Relaxed point defects in VAl2O4 (Pmma)

Each is one defect in a periodic cell, named by the atoms that it adds and removes. Nearby atoms may have rearranged, and its site needn't be the most stable one. Unless it was free, the lattice is the bulk crystal's, which may come from another functional.

One V vacancy (Al32O64V15, net moment 1 μB), relaxed in r2SCAN+U:
111
Lattice="-11.3385 0 0 -5.6692 5.9087 8.2289 11.3385 0 -16.4578" pbc="T T T"
O 2.888 0 -14.265
O 5.523 0 -14.256
O 8.573 0.001 -14.295
Al -1.383 1.44 -14.191
Al 4.225 1.471 -14.172
O -0.183 0 -14.106
Al 7.066 0 -13.351
Al 1.368 0 -13.32
O 1.425 1.489 -12.362
O 7.068 1.473 -12.381
O -1.445 1.493 -12.296
O 4.239 1.474 -12.302
Al -1.426 0 -11.355
Al 4.246 0 -11.328
Al -1.427 2.962 -11.333
Al 4.249 2.958 -11.338
Al 1.411 1.482 -10.504
Al 7.083 1.488 -10.51
O -2.956 0 -10.429
O 0.109 0 -10.438
O 2.716 0 -10.419
O 5.778 0 -10.429
O -2.958 2.954 -10.431
O 0.114 2.981 -10.419
O 2.721 2.962 -10.422
O 5.773 2.973 -10.424
O -4.27 1.498 -8.653
O 1.402 1.489 -8.654
O -4.209 4.455 -8.639
O 1.476 4.491 -8.644
V -2.841 0 -8.236
V 0 0 -8.229
V 2.84 0.001 -8.222
V 5.669 0 -8.229
V -2.832 2.952 -8.249
V 0 3.001 -8.229
V 2.831 2.952 -8.207
V 5.669 3.051 -8.229
V -2.975 5.907 -8.221
O -1.403 1.489 -7.803
O 4.27 1.499 -7.804
O -1.476 4.492 -7.814
O 4.206 4.453 -7.818
O -5.779 0 -6.028
O -2.716 0 -6.038
O -0.109 0 -6.019
O 2.956 0 -6.029
Al -1.411 1.482 -5.953
O -5.773 2.972 -6.034
O -2.72 2.962 -6.036
O -0.115 2.982 -6.039
O 2.957 2.953 -6.026
Al -7.052 4.468 -5.963
Al -7.084 1.488 -5.948
Al -1.444 4.438 -5.942
Al -4.246 0 -5.129
Al 1.426 0 -5.102
Al -4.249 2.957 -5.12
Al 1.427 2.962 -5.124
O -4.239 1.474 -4.156
O 1.445 1.493 -4.161
O 1.399 4.436 -4.153
O -7.069 1.473 -4.076
O -1.426 1.49 -4.095
O -7.114 4.416 -4.067
O -4.243 4.419 -4.133
O -1.431 4.435 -4.073
Al -7.066 0 -3.106
Al -1.369 0 -3.138
Al -7.096 2.947 -3.104
Al -1.421 2.951 -3.109
O 0.183 0 -2.352
Al 1.383 1.44 -2.266
Al -4.225 1.47 -2.287
Al -4.258 4.426 -2.276
Al 1.414 4.421 -2.281
O -8.574 -0.001 -2.162
O -5.524 0 -2.202
O -2.888 0 -2.193
O -5.555 2.927 -2.19
O -2.949 2.947 -2.193
O 0.104 2.936 -2.195
O -8.626 2.955 -2.203
O -4.193 1.417 -0.414
O -9.875 1.456 -0.41
O -9.939 4.409 -0.424
O -4.267 4.42 -0.425
V -5.669 0 0
V -2.696 0.001 -0.007
V -5.669 2.907 0
V 0 2.858 0
V -8.501 2.956 -0.021
V -2.837 2.957 0.02
O -7.146 1.417 0.415
O -1.461 1.454 0.411
O -7.072 4.42 0.426
O -1.4 4.41 0.424
O -11.443 2.936 2.196
O -8.39 2.947 2.193
O -5.784 2.928 2.19
O -2.712 2.955 2.202
Al -12.753 4.421 2.281
Al -7.08 4.427 2.276
Al -4.242 2.947 3.104
Al -9.918 2.951 3.109
O -9.908 4.434 4.073
O -7.095 4.419 4.133
O -4.224 4.416 4.067
O -12.738 4.436 4.153
Al -9.894 4.438 5.943
Al -4.287 4.469 5.963
